Relaxed crystal structures

CdSiAs2 (P-4m2), relaxed in r2SCAN+rVV10:
{"group": "P-4m2", "cell": {"a": 3.937, "c": 6.125}, "sites": [["Cd", "1a", 0, 0, 0], ["Si", "1c", 0.5, 0.5, 0.5], ["As", "2g", 0, 0.5, 0.2774]]}

Cd2GeSiAs4 (I-4), relaxed in r2SCAN+rVV10:
{"group": "I-4", "cell": {"a": 5.925, "c": 11.07}, "sites": [["Cd", "2a", 0, 0, 0], ["Cd", "2c", 0, 0.5, 0.25], ["Si", "2b", 0, 0, 0.5], ["Ge", "2d", 0, 0.5, 0.75], ["As", "8g", 0.2841, 0.2557, 0.1222]]}

Cd2Si2SbAs3 (C2), relaxed in r2SCAN+rVV10:
{"group": "I2", "cell": {"a": 11.153, "b": 5.971, "c": 6.042, "beta": 91.14}, "sites": [["Cd", "4c", 0.1312, 0.987, 0.2616], ["Si", "4c", 0.1295, 0.5122, 0.7388], ["Sb", "2a", 0, 0.2843, 0], ["As", "2b", 0.5, 0.2175, 0], ["As", "4c", 0.7501, 0.2551, 0.4591]]}
